Relaxed structures from a DFT study of the aqueous equilibrium [Ru(C3H4N2)(H2O)5]²⁺ ⇌ [Ru(C3H4N2)(OH)(H2O)4]⁺ + H⁺; ligand, in any protonation state: pyrazole

They can include metastable forms and fragments. Learned potentials proposed many of the starting structures.

A dissolved species (3 C, 14 H, 2 N, 5 O and 1 Ru atoms, charge +2, singlet), relaxed in B3LYP-D4 in a continuum of water:
25
pbc="F F F"
Ru -0.138 0.691 0.604
C 1.048 -1.916 -2.431
C -0.079 -2.632 -2.052
C -0.652 -1.887 -1.002
N 0.081 -0.79 -0.761
N 1.105 -0.823 -1.636
H 1.804 -2.095 -3.192
H -0.441 -3.565 -2.476
H -1.547 -2.085 -0.416
O -0.518 2.128 -0.932
O 0.236 -0.71 2.169
O -2.244 0.387 0.752
O 1.965 1.064 0.472
O -0.364 2.309 2.045
H 0.019 2.021 -1.734
H 2.208 2 0.566
H -2.49 -0.478 1.121
H -1.253 2.355 2.435
H -0.315 -0.578 2.959
H 1.816 -0.095 -1.604
H 0.243 2.262 2.802
H -2.701 0.433 -0.105
H -0.36 3.043 -0.643
H 0.093 -1.636 1.91
H 2.483 0.596 1.148

A dissolved species (3 C, 14 H, 2 N, 5 O and 1 Ru atoms, charge +2, singlet), relaxed in B3LYP-D4 in a continuum of water:
25
pbc="F F F"
Ru 0.82 -0.181 0.31
C -3.163 0.815 -0.443
C -2.809 0.604 -1.768
C -1.444 0.254 -1.732
N -1.001 0.254 -0.466
N -2.055 0.596 0.301
H -4.104 1.098 0.024
H -3.447 0.691 -2.644
H -0.766 0.007 -2.546
O 1.046 1.807 1.065
O 1.764 0.404 -1.516
O 0.654 -2.177 -0.425
O 2.763 -0.626 1.184
O -0.136 -0.784 2.123
H 3.512 -0.569 0.568
H 1.52 1.296 -1.815
H 1.717 1.867 1.766
H 0.37 -0.569 2.925
H 1.371 -2.425 -1.032
H -0.165 -2.336 -0.925
H 0.243 2.192 1.454
H -0.298 -1.741 2.172
H -1.954 0.624 1.313
H 2.735 0.412 -1.468
H 2.827 -1.513 1.575

A dissolved species (3 C, 14 H, 2 N, 5 O and 1 Ru atoms, charge +2, singlet), relaxed in B3LYP-D4 in a continuum of water:
25
pbc="F F F"
Ru -0.083 0.686 0.551
C -0.174 -2.739 -1.834
C 0.803 -2.078 -2.565
C 0.994 -0.851 -1.899
N 0.185 -0.775 -0.832
N -0.513 -1.927 -0.807
H -0.649 -3.709 -1.96
H 1.311 -2.432 -3.458
H 1.67 -0.031 -2.13
O -0.942 1.939 -0.947
O 0.768 -0.542 2.081
O -2.026 -0.11 0.947
O 1.855 1.487 0.132
O -0.391 2.287 1.99
H -0.51 1.867 -1.815
H 2.119 2.196 0.742
H -2.729 0.306 0.42
H -1.188 2.178 2.536
H 0.482 -0.291 2.975
H -1.222 -2.068 -0.089
H 0.335 2.406 2.624
H -2.312 -0.025 1.871
H -0.908 2.884 -0.724
H 0.558 -1.488 2.007
H 2.57 0.83 0.184

A dissolved species (3 C, 14 H, 2 N, 5 O and 1 Ru atoms, charge +2, singlet), relaxed in B3LYP-D4 in a continuum of water:
25
pbc="F F F"
Ru 0.763 -0.3 0.32
C -2.395 1.111 -2.015
C -3.171 0.798 -0.907
C -2.266 0.281 0.04
N -1.022 0.281 -0.461
N -1.12 0.786 -1.706
H -2.645 1.533 -2.985
H -4.245 0.924 -0.797
H -2.45 -0.088 1.047
O 1.02 1.627 1.201
O 1.715 0.432 -1.453
O 0.587 -2.205 -0.629
O 2.671 -0.962 1.126
O -0.191 -1.066 2.074
H 2.777 -0.814 2.081
H 2.326 1.172 -1.293
H 1.367 1.601 2.108
H -0.622 -0.385 2.619
H -0.303 -2.592 -0.574
H 1.179 -2.877 -0.25
H 0.199 2.144 1.257
H 0.423 -1.52 2.675
H -0.274 0.888 -2.266
H 2.236 -0.236 -1.928
H 3.441 -0.533 0.717

A dissolved species with 12 outer waters (3 C, 38 H, 2 N, 17 O and 1 Ru atoms, charge +2, singlet), relaxed in B3LYP-D4 in a continuum of water:
61
pbc="F F F"
Ru 0.049 0.27 -0.15
C -0.122 -2.622 -3.175
C 1.084 -3.028 -2.619
C 1.314 -2.133 -1.556
N 0.31 -1.248 -1.47
N -0.552 -1.559 -2.458
H -0.701 -3 -4.015
H 1.714 -3.855 -2.938
H 2.142 -2.088 -0.853
O -0.203 1.638 -1.8
O 0.323 -1.103 1.485
O -2.078 -0.084 -0.051
O 2.16 0.65 -0.279
O -0.2 1.904 1.29
H 0.567 1.504 -2.41
H 2.361 1.617 -0.147
H -2.493 0.174 -0.916
H -1.034 1.788 1.805
H -0.367 -1.008 2.187
H -1.385 -0.978 -2.615
H 0.55 1.974 1.934
H -2.48 0.472 0.656
H -0.142 2.572 -1.481
H 0.223 -2.05 1.196
H 2.624 0.201 0.47
O -2.728 -2.545 0.972
H -2.588 -1.703 0.475
H -3.612 -2.862 0.734
O 2.887 -0.402 2.098
H 3.541 -1.059 2.431
H 2.008 -0.843 2.065
O 2.068 0.909 -3.083
H 2.381 0.671 -2.186
H 2.672 1.603 -3.387
O 2.069 2.108 2.751
H 2.471 1.207 2.676
H 2.125 2.36 3.684
O -2.584 0.509 -2.577
H -1.847 1.154 -2.547
H -3.332 0.925 -3.069
O -4.72 1.564 -3.949
H -4.494 1.84 -4.852
H -5.105 2.357 -3.542
O -1.836 -1.18 3.192
H -2.29 -1.807 2.581
H -1.814 -1.607 4.061
O 2.704 3.24 0.263
H 2.567 3.061 1.217
H 1.881 3.691 -0.02
O -0.247 -3.674 0.85
H 0.006 -3.883 -0.063
H -1.205 -3.442 0.805
O -2.616 1.233 2.276
H -2.472 0.417 2.813
H -3.344 1.725 2.683
O 4.792 -2.156 3.037
H 5.163 -2.724 2.343
H 4.454 -2.777 3.702
O 0.068 3.955 -0.44
H -0.5 4.739 -0.414
H -0.187 3.387 0.327

A dissolved species (3 C, 13 H, 2 N, 5 O and 1 Ru atoms, charge +1, singlet), relaxed in B3LYP-D4 in a continuum of water:
24
pbc="F F F"
Ru 0.462 0.01 0.809
C -1.087 -0.682 -2.952
C -1.797 0.5 -2.776
C -1.43 0.961 -1.493
N -0.558 0.109 -0.936
N -0.362 -0.877 -1.829
H -1.045 -1.388 -3.78
H -2.485 0.967 -3.476
H -1.749 1.851 -0.955
O -1.123 -1.138 1.693
O 1.569 -0.199 2.689
O 2.076 1.158 -0.011
O 1.396 -1.681 0.025
O -0.478 1.854 1.569
H -0.893 -1.484 2.572
H 1.793 1.805 -0.68
H 1.29 -2.428 0.631
H -1.43 1.755 1.734
H 2.056 0.599 2.955
H 0.311 -1.602 -1.53
H -1.354 -1.923 1.168
H 2.702 0.576 -0.475
H 2.245 -0.895 2.63
H -0.11 2.153 2.417

A dissolved species (3 C, 13 H, 2 N, 5 O and 1 Ru atoms, charge +1, singlet), relaxed in B3LYP-D4 in a continuum of water:
24
pbc="F F F"
Ru -0.557 0.394 -0.627
C 1.76 -0.598 2.644
C 1.572 -1.919 2.257
C 0.765 -1.852 1.102
N 0.485 -0.573 0.813
N 1.097 0.171 1.753
H 2.311 -0.154 3.471
H 1.966 -2.81 2.739
H 0.377 -2.654 0.477
O -0.167 2.14 0.441
O -1.69 1.499 -2.145
O -2.369 0.184 0.51
O -1.046 -1.47 -1.7
O 1.22 0.648 -1.797
H 1.814 -0.121 -1.764
H 0.113 2.844 -0.162
H -1.238 1.558 -3.003
H -2.481 0.938 1.115
H -1.333 -1.318 -2.615
H -1.838 2.423 -1.881
H 0.958 1.189 1.663
H -0.307 -2.096 -1.772
H 1.757 1.392 -1.478
H -3.169 0.184 -0.041

A dissolved species (3 C, 13 H, 2 N, 5 O and 1 Ru atoms, charge +1, singlet), relaxed in B3LYP-D4 in a continuum of water:
24
pbc="F F F"
Ru 0.49 0.006 0.79
C -1.283 -0.771 -2.856
C -1.887 0.474 -2.722
C -1.423 0.976 -1.487
N -0.595 0.09 -0.917
N -0.522 -0.96 -1.756
H -1.339 -1.525 -3.638
H -2.569 0.955 -3.419
H -1.644 1.919 -0.992
O -1.169 -0.904 1.803
O 1.651 -0.188 2.637
O 2.152 0.929 -0.211
O 1.231 -1.812 0.085
O -0.214 1.958 1.532
H -0.901 -1.423 2.579
H 2.702 0.243 -0.628
H 1.08 -2.508 0.74
H -0.291 2.633 0.838
H 2.034 0.643 2.961
H 0.097 -1.723 -1.439
H -1.66 -1.528 1.242
H 2.753 1.397 0.392
H 2.406 -0.791 2.538
H -1.099 1.91 1.927

A dissolved species (3 C, 13 H, 2 N, 5 O and 1 Ru atoms, charge +1, singlet), relaxed in B3LYP-D4 in a continuum of water:
24
pbc="F F F"
Ru 0.482 0.007 0.733
C -1.346 -0.71 -2.9
C -1.935 0.538 -2.743
C -1.447 1.022 -1.51
N -0.619 0.122 -0.963
N -0.57 -0.919 -1.814
H -1.421 -1.455 -3.691
H -2.624 1.034 -3.423
H -1.65 1.962 -1
O -1.144 -0.996 1.714
O 1.655 -0.229 2.564
O 2.109 1.014 -0.242
O 1.254 -1.768 -0.04
O -0.289 1.934 1.475
H -0.88 -1.401 2.557
H 2.677 0.362 -0.688
H 1.211 -2.468 0.627
H -1.249 1.929 1.619
H 2.039 0.592 2.914
H 0.054 -1.688 -1.525
H -1.506 -1.727 1.187
H 2.701 1.478 0.373
H 2.41 -0.829 2.447
H 0.088 2.196 2.331

A dissolved species with 12 outer waters (3 C, 37 H, 2 N, 17 O and 1 Ru atoms, charge +1, singlet), relaxed in B3LYP-D4 in a continuum of water:
60
pbc="F F F"
Ru 0.179 -0.117 -0.318
C -0.615 0.294 -4.393
C -1.791 0.881 -3.948
C -1.715 0.831 -2.54
N -0.567 0.253 -2.157
N 0.085 -0.071 -3.294
H -0.226 0.107 -5.391
H -2.595 1.291 -4.553
H -2.421 1.185 -1.794
O -1.756 -0.876 0.225
O 0.995 -0.489 1.704
O 2.087 0.675 -0.946
O 0.77 -2.06 -0.913
O -0.206 1.887 0.423
H -1.88 -1.187 1.166
H 2.619 -0.017 -1.409
H 0.012 -2.551 -1.264
H -0.382 2.587 -0.256
H 1.738 0.143 1.831
H 1.001 -0.527 -3.246
H -1.923 -1.704 -0.294
H 2.581 1.016 -0.167
H 1.353 -1.412 1.746
H -0.917 1.97 1.113
O -1.936 -3.363 -0.852
H -2.79 -3.752 -1.096
H -1.682 -3.793 0
O -0.726 0.016 3.763
H -0.021 -0.15 3.088
H -0.272 0.124 4.611
O 1.444 -3.094 1.296
H 1.222 -2.757 0.341
H 2.279 -3.581 1.242
O -1.005 -4.177 1.641
H -0.049 -3.914 1.583
H -1.018 -5.077 2
O 1.716 2.783 -2.724
H 1.871 2.016 -2.123
H 1.492 2.387 -3.58
O 2.649 -1.405 -2.508
H 3.341 -2.062 -2.667
H 1.945 -1.838 -1.908
O -2.29 -1.923 2.624
H -1.734 -1.389 3.232
H -1.814 -2.769 2.468
O -3.854 0.892 0.53
H -3.169 0.226 0.286
H -4.609 0.372 0.841
O -0.497 3.793 -1.492
H 0.3 3.506 -2.006
H -0.277 4.673 -1.153
O 2.457 1.785 1.479
H 2.959 2.454 2
H 1.577 2.163 1.276
O 3.876 3.642 2.938
H 4.756 3.815 2.566
H 4.05 3.352 3.848
O -2.085 2.019 2.352
H -2.817 1.597 1.846
H -1.716 1.32 2.935
